Relaxed point defects in ZnGa2O4 (Fd-3m)

Each is one defect in a periodic cell, named by the atoms that it adds and removes. Nearby atoms may have rearranged, and its site needn't be the most stable one. Unless it was free, the lattice is the bulk crystal's, which may come from another functional.

One O vacancy (Ga24O47Zn12), relaxed in PBEsol:
83
Lattice="8.3396 4.1698 -4.1698 -20.849 -16.6792 4.1698 -4.1698 8.3396 -4.1698" pbc="T T T"
Zn 1.039 9.381 -7.3
O 4.257 8.431 -6.36
Ga -0.006 6.25 -6.253
O -2 6.352 -6.154
O -0.096 8.242 -6.164
Ga -2.091 8.347 -6.235
Zn 3.127 7.291 -5.217
O -10.334 -0.098 -4.266
O -4.288 2.167 -4.288
O -6.173 4.05 -4.289
O 2.18 4.077 -4.266
O -0.098 6.344 -4.267
Ga -8.345 -0.007 -4.176
Ga -6.271 2.069 -4.19
Ga -4.174 4.167 -4.174
Ga 4.173 4.172 -4.168
Ga -2.093 6.27 -4.164
O -12.417 -2.183 -4.084
O -6.351 0.086 -4.078
O -8.254 1.987 -4.078
O 0.092 1.991 -4.071
O -2.19 4.261 -4.083
O 6.162 4.264 -4.078
O -4.083 6.152 -4.083
Zn -7.297 -3.13 -3.13
Zn -11.469 1.042 -3.131
Zn -3.127 1.041 -3.127
Zn -15.455 -2.946 -2.946
O -14.69 -6.358 -2.181
O -12.418 -4.083 -2.181
O -4.082 -4.077 -2.181
O -10.538 -2.181 -2.181
O -2.178 -2.195 -2.178
O -8.249 0.09 -2.183
O 0.092 0.094 -2.178
O -6.351 1.989 -2.198
O 1.993 1.993 -2.183
Ga -16.674 -6.239 -2.093
Ga -18.744 -4.162 -2.091
Ga -10.421 -4.17 -2.088
Ga -12.53 -2.101 -2.101
Ga -4.17 -2.082 -2.086
Ga -6.258 0 -2.082
Ga 0.007 2.08 -2.066
Ga -2.091 4.162 -2.091
O -18.663 -6.157 -2
O -10.331 -6.161 -1.991
O -8.436 -4.263 -1.99
O -16.746 -4.24 -1.992
O -6.161 -1.991 -1.992
O -12.629 -0.12 -2.004
O -4.265 -0.094 -1.993
O -1.987 2.174 -1.987
Zn -13.556 -5.22 -1.047
Zn -5.22 -5.211 -1.041
Zn -9.387 -1.049 -1.043
Zn -1.043 -1.04 -1.043
O -12.577 -10.329 -0.067
O -22.841 -8.41 -0.067
O -14.503 -8.437 -0.098
O -16.776 -6.166 -0.098
O -8.436 -6.16 -0.094
O -10.332 -4.264 -0.095
O -4.263 -1.99 -0.097
Ga -14.576 -10.429 0.007
Ga -20.855 -8.347 -0.005
Ga -12.516 -8.345 -0.006
Ga -18.763 -6.259 -0.006
Ga -10.426 -6.251 0
Ga -8.338 -4.168 0.003
Ga -6.257 -2.087 -0.001
O -16.581 -10.518 0.092
O -18.862 -8.249 0.09
O -10.52 -8.247 0.088
O -12.416 -6.352 0.093
O -6.35 -4.076 0.101
Zn -19.809 -11.47 1.043
O -16.579 -12.415 1.99
O -14.692 -10.516 1.993
Ga -16.68 -10.426 2.082
Ga -10.44 -8.358 2.069
O -20.947 -12.607 2.176
Zn -17.72 -13.551 3.12
